Relaxed structures: LiAlO2

The Al and Li atoms of LiAlO2 were arranged in different patterns on the sites that they share. All patterns used one cell of 16 atoms with 8 of these sites, and the atoms and the lattice relaxed.

LiAlO2 (I-42d), I-42d order, relaxed in HSE06 (VASP):
{"group": "I-42d", "cell": {"a": 4.409, "c": 8.317}, "sites": [["Al", "4b", 0, 0, 0.5], ["Li", "4a", 0, 0, 0], ["O", "8d", 0.2058, 0.75, 0.625]]}

LiAlO2 (Aem2), relaxed in HSE06 (VASP):
{"group": "Aem2", "cell": {"a": 6.4, "b": 6.134, "c": 8.329}, "sites": [["Al", "4a", 0, 0, 0.0073], ["Al", "4c", 0.2585, 0.25, 0.7513], ["Li", "4b", 0.5, 0, 0.4916], ["Li", "4c", 0.2808, 0.25, 0.2415], ["O", "4c", 0.0286, 0.25, 0.8911], ["O", "4c", 0.4796, 0.25, 0.8633], ["O", "8d", 0.2219, 0.0205, 0.627]]}

LiAlO2 (Aem2), relaxed in PBEsol (VASP):
{"group": "Aem2", "cell": {"a": 6.378, "b": 6.149, "c": 8.345}, "sites": [["Al", "4a", 0, 0, 0.006], ["Al", "4c", 0.2601, 0.25, 0.7506], ["Li", "4b", 0.5, 0, 0.4938], ["Li", "4c", 0.2763, 0.25, 0.2437], ["O", "4c", 0.0264, 0.25, 0.8886], ["O", "4c", 0.4817, 0.25, 0.8647], ["O", "8d", 0.2238, 0.0194, 0.6262]]}

LiAlO2 (Aem2), relaxed in r2SCAN (VASP):
{"group": "Aem2", "cell": {"a": 6.345, "b": 6.127, "c": 8.337}, "sites": [["Al", "4a", 0, 0, 0.006], ["Al", "4c", 0.2608, 0.25, 0.7505], ["Li", "4b", 0.5, 0, 0.4931], ["Li", "4c", 0.2739, 0.25, 0.2442], ["O", "4c", 0.0273, 0.25, 0.8892], ["O", "4c", 0.4825, 0.25, 0.8641], ["O", "8d", 0.2233, 0.02, 0.6265]]}

LiAlO2 (Cm), relaxed in HSE06 (VASP):
{"group": "Cm", "cell": {"a": 8.664, "b": 6.034, "c": 7.184, "beta": 102.15}, "sites": [["Al", "2a", 0.022, 0.5, 0.999], ["Al", "2a", 0.1035, 0.5, 0.4175], ["Al", "4b", 0.2275, 0.2536, 0.7686], ["Li", "2a", 0.0242, 0, 0.9547], ["Li", "2a", 0.4593, 0.5, 0.5148], ["Li", "4b", 0.2945, 0.2407, 0.2038], ["O", "2a", 0.2736, 0.5, 0.3236], ["O", "2a", 0.3391, 0.5, 0.7845], ["O", "2a", 0.3399, 0, 0.8157], ["O", "2a", 0.4449, 0, 0.2086], ["O", "4b", 0.0938, 0.2577, 0.5527], ["O", "4b", 0.131, 0.2626, 0.9658]]}

LiAlO2 (Cm), relaxed in PBEsol (VASP):
{"group": "Cm", "cell": {"a": 8.609, "b": 6.073, "c": 7.163, "beta": 101.69}, "sites": [["Al", "2a", 0.3981, 0, 0.5819], ["Al", "2a", 0.4762, 0, 0.9997], ["Al", "4b", 0.271, 0.2471, 0.2332], ["Li", "2a", 0.0434, 0, 0.4814], ["Li", "2a", 0.4761, 0.5, 0.0425], ["Li", "4b", 0.2064, 0.2613, 0.7941], ["O", "2a", 0.0577, 0.5, 0.7906], ["O", "2a", 0.1576, 0.5, 0.1869], ["O", "2a", 0.1588, 0, 0.2212], ["O", "2a", 0.2268, 0, 0.6788], ["O", "4b", 0.3674, 0.2386, 0.0329], ["O", "4b", 0.4078, 0.2438, 0.4482]]}

LiAlO2 (Cm), relaxed in r2SCAN (VASP):
{"group": "Cm", "cell": {"a": 8.59, "b": 6.044, "c": 7.147, "beta": 101.55}, "sites": [["Al", "2a", 0.0225, 0.5, 0.9987], ["Al", "2a", 0.1016, 0.5, 0.4175], ["Al", "4b", 0.2291, 0.253, 0.7669], ["Li", "2a", 0.024, 0, 0.9601], ["Li", "2a", 0.4565, 0.5, 0.5183], ["Li", "4b", 0.2931, 0.2406, 0.2037], ["O", "2a", 0.2739, 0.5, 0.323], ["O", "2a", 0.3413, 0.5, 0.7806], ["O", "2a", 0.3421, 0, 0.813], ["O", "2a", 0.4431, 0, 0.2089], ["O", "4b", 0.0927, 0.2572, 0.5528], ["O", "4b", 0.1325, 0.2624, 0.9666]]}
